Relaxed surfaces of RbBa5Nb2Te10 (I422)

Miller indices refer to the conventional cell with roughly a = 9.6 Å, c = 15.1 Å. A slab's termination, or an adsorbate's site, needn't be the most stable one. Unless it was free, the lattice is the bulk crystal's, which may come from another functional.

A (100) slab (15 Ba, 6 Nb, 3 Rb and 30 Te atoms, net moment 3 μB), relaxed in r2SCAN:
54
Lattice="9.4857 0 0 0 15.5914 0 0 0 28.3805" pbc="T T F"
Te 6.14 1.681 7.83
Te 3.346 13.911 7.83
Te 6.258 6.213 7.94
Te 3.228 9.378 7.94
Ba 3.227 3.953 8.227
Ba 6.259 11.638 8.227
Nb 4.743 0 9.272
Te 0.137 4.157 9.4
Nb 4.743 7.796 9.376
Te 9.349 11.435 9.4
Rb 0 0 9.555
Ba 0 7.796 9.893
Te 3.315 1.573 10.83
Ba 6.335 3.885 10.84
Ba 3.151 11.707 10.84
Te 6.171 14.018 10.83
Te 3.318 6.198 10.901
Te 6.168 9.393 10.901
Ba 1.512 3.867 12.714
Te 8.056 6.121 12.744
Te 1.43 9.47 12.744
Ba 7.973 11.724 12.714
Te 7.995 1.613 12.761
Te 1.491 13.978 12.761
Nb 0 0 14.19
Ba 4.743 0 14.19
Te 4.743 3.684 14.19
Nb 0 7.796 14.19
Rb 4.743 7.796 14.19
Te 4.743 11.908 14.19
Te 1.491 1.613 15.62
Te 1.43 6.121 15.636
Te 8.056 9.47 15.636
Te 7.995 13.978 15.62
Ba 7.973 3.867 15.666
Ba 1.512 11.724 15.666
Ba 3.151 3.885 17.541
Te 6.168 6.198 17.48
Te 3.318 9.393 17.48
Ba 6.335 11.707 17.541
Te 6.171 1.573 17.55
Te 3.315 14.018 17.55
Ba 0 7.796 18.488
Rb 0 0 18.826
Te 9.349 4.157 18.981
Nb 4.743 7.796 19.005
Te 0.137 11.435 18.981
Nb 4.743 0 19.109
Ba 6.259 3.953 20.153
Ba 3.227 11.638 20.153
Te 3.228 6.213 20.44
Te 6.258 9.378 20.44
Te 3.346 1.681 20.55
Te 6.14 13.911 20.55

A (101) slab (10 Ba, 4 Nb, 2 Rb and 20 Te atoms, net moment 2 μB), relaxed in r2SCAN with the first 17 atoms held:
36
Lattice="9.4857 0 0 -4.7429 9.1251 0 0 0 32.2177" pbc="T T F"
Ba 8.006 0.096 13.287
Te 1.419 6.346 13.605
Nb 0 4.195 14.049
Rb 4.743 4.195 14.049
Te 1.419 2.043 14.493
Ba -1.479 8.294 14.811
Te 6.24 1.094 16.054
Te 4.743 7.648 16.15
Te -1.419 4.79 16.164
Ba 1.479 6.756 17.339
Te 3.245 3.84 17.725
Ba 0 1.73 18.101
Nb 4.743 1.73 18.101
Te -1.497 8.744 18.478
Ba 6.222 5.829 18.863
Te 3.324 7.795 20.038
Te 0 4.937 20.052
Te -2.858 6.414 8.174
Te -0.003 3.529 8.412
Ba 6.316 2.819 9.149
Te 3.161 8.712 9.538
Nb 4.813 6.731 9.984
Te 3.451 4.526 10.31
Ba 0.189 6.436 10.251
Ba 1.536 1.595 10.678
Te 4.752 0.737 11.753
Te -1.454 3.612 11.995
Te -3.397 7.344 12.188
Te 6.049 2.385 20.311
Ba 3.163 4.377 21.166
Te 1.454 1.376 21.823
Rb -0.116 8.275 21.849
Nb 4.62 8.399 22.285
Ba -1.36 3.284 22.695
Te 5.949 6.093 22.729
Te 2.828 9.124 24.039

A (301) slab (20 Ba, 8 Nb, 4 Rb and 40 Te atoms, net moment 4 μB), relaxed in r2SCAN with the first 34 atoms held:
72
Lattice="9.4857 0 0 -4.7429 23.8631 0 0 0 30.2426" pbc="T T F"
Ba -1.479 10.812 12.161
Te 3.245 21.063 12.357
Te 1.497 13.044 12.675
Nb 0 6.698 12.836
Rb 4.743 6.698 12.836
Te 1.497 0.351 12.996
Te -1.497 16.195 13.314
Ba 8.006 2.583 13.511
Te 4.743 10.659 13.639
Ba 1.479 18.452 13.71
Te 1.419 4.825 13.984
Te -1.419 20.7 14.148
Nb 0 14.338 14.385
Ba 4.743 14.338 14.385
Te -1.419 7.975 14.623
Te 1.419 23.851 14.787
Ba 1.479 10.224 15.06
Te 4.743 18.017 15.131
Ba 3.263 2.229 15.259
Te -1.497 12.48 15.456
Te 6.24 4.461 15.774
Nb 0 21.978 15.935
Rb 4.743 21.978 15.935
Te 1.497 15.631 16.095
Te 3.245 7.612 16.413
Ba -1.479 17.864 16.61
Te 0 2.076 16.738
Ba 6.222 9.869 16.809
Te 1.419 20.105 17.083
Te 3.324 12.117 17.246
Ba 0 5.755 17.484
Nb 4.743 5.755 17.484
Te -1.419 23.256 17.722
Te 6.161 15.268 17.885
Te 2.835 13.986 8.263
Te 5.916 17.188 8.423
Ba 3.208 19.338 9.348
Te -3.27 21.651 9.495
Nb 4.658 15.236 9.65
Rb -0.109 15.673 9.912
Te 7.991 0.938 10.162
Te 0.096 19.343 10.504
Ba 3.435 11.362 10.619
Te 6.297 13.393 10.674
Ba 1.528 3.098 10.889
Te 8.075 5.361 11.066
Nb 4.737 22.932 11.237
Te 1.364 8.678 11.596
Te 3.468 16.552 11.609
Ba 0.009 22.864 11.666
Ba -3.179 18.825 11.903
Te 4.633 2.674 11.979
Ba 6.257 1.578 18.189
Te 0.127 9.316 18.283
Ba 3.123 17.471 18.445
Te 3.107 4.016 18.61
Te -3.519 19.669 18.639
Rb -0.012 13.43 18.907
Nb 4.756 13.39 19.079
Te 6.251 7.031 19.224
Ba 3.229 9.326 19.443
Te 3.463 22.944 19.695
Te -0.138 17.39 19.852
Ba 1.645 1.018 20.094
Te 6.174 11.461 20.14
Ba 0.24 21.151 20.287
Nb 4.821 20.917 20.633
Te 3.36 14.66 20.875
Ba -3.193 17.095 20.992
Te 4.793 0.677 21.079
Te 3.246 19.128 21.726
Te -2.773 21.727 22.202
